Relaxed structures from a DFT study of the etch step HCl(g) → Cl (on 1 Mg) + H (on 1 O) (HCl splitting its H-Cl bond, starting over Mg and O) on bare MgO(100)

They can include metastable forms, forms that only their symmetry keeps from distorting, and reference structures, such as a clean host or a free molecule. Many lattices were held, and may come from another functional. Learned potentials proposed many of the starting structures, and made any amorphous part.

A slab (1 Cl, 1 H, 48 Mg and 48 O atoms), relaxed in r2SCAN+rVV10 with the first 32 atoms held:
98
Lattice="11.8655 0 0 0 11.8655 0 0 0 20" pbc="T T F"
O 1.464 1.476 6
O 4.431 1.476 6
O 7.397 1.476 6
O 10.364 1.476 6
Mg 2.948 2.96 6.04
Mg 5.915 2.96 6.04
Mg 8.881 2.96 6.04
Mg 11.847 2.96 6.04
O 1.464 4.442 6
O 4.431 4.442 6
O 7.397 4.442 6
O 10.364 4.442 6
Mg 2.948 5.926 6.04
Mg 5.915 5.926 6.04
Mg 8.881 5.926 6.04
Mg 11.847 5.926 6.04
O 1.464 7.408 6
O 4.431 7.408 6
O 7.397 7.408 6
O 10.364 7.408 6
Mg 2.948 8.892 6.04
Mg 5.915 8.892 6.04
Mg 8.881 8.892 6.04
Mg 11.847 8.892 6.04
O 1.464 10.375 6
O 4.431 10.375 6
O 7.397 10.375 6
O 10.364 10.375 6
Mg 2.948 11.859 6.04
Mg 5.915 11.859 6.04
Mg 8.881 11.859 6.04
Mg 11.847 11.859 6.04
Mg 1.464 1.475 8.122
Mg 4.429 1.478 8.115
Mg 7.392 1.485 8.109
Mg 10.376 1.47 8.13
O 2.952 2.963 8.11
O 5.913 2.961 8.111
O 8.877 2.96 8.109
O 11.849 2.962 8.112
Mg 1.467 4.439 8.115
Mg 4.43 4.442 8.113
Mg 7.396 4.44 8.115
Mg 10.365 4.44 8.112
O 2.95 5.925 8.111
O 5.914 5.925 8.111
O 8.879 5.929 8.114
O 11.847 5.929 8.113
Mg 1.473 7.404 8.108
Mg 4.429 7.407 8.115
Mg 7.388 7.401 8.108
Mg 10.365 7.405 8.12
O 2.949 8.888 8.108
O 5.918 8.891 8.114
O 8.89 8.901 8.129
O 11.831 8.898 8.129
Mg 1.46 10.386 8.129
Mg 4.428 10.377 8.111
Mg 7.394 10.375 8.12
Mg 10.376 10.388 8.082
O 8.887 11.843 8.13
O 11.837 11.848 8.143
O 2.951 11.861 8.111
O 5.919 11.858 8.113
Mg 8.823 0.062 10.194
O 1.498 1.508 10.217
O 4.438 1.477 10.224
O 7.383 1.487 10.221
O 10.351 1.48 10.194
Mg 2.953 2.965 10.191
Mg 5.913 2.962 10.19
Mg 8.884 2.966 10.189
Mg 11.849 2.97 10.194
O 1.465 4.448 10.224
O 4.433 4.444 10.227
O 7.398 4.442 10.226
O 10.364 4.444 10.223
Mg 2.951 5.923 10.19
Mg 5.908 5.921 10.189
Mg 8.881 5.909 10.191
Mg 11.849 5.912 10.19
O 1.476 7.394 10.221
O 4.431 7.41 10.226
O 7.383 7.394 10.225
O 10.364 7.411 10.234
Mg 0.053 8.835 10.195
Mg 8.811 8.822 10.186
Mg 2.955 8.896 10.187
Mg 5.899 8.893 10.19
O 1.47 10.361 10.191
O 4.434 10.375 10.223
O 7.399 10.375 10.233
Mg 2.96 11.858 10.193
Mg 5.901 11.861 10.19
O 10.285 10.297 10.304
Mg 0.081 0.09 10.374
H 10.505 10.51 11.267
Cl 11.397 11.373 12.717
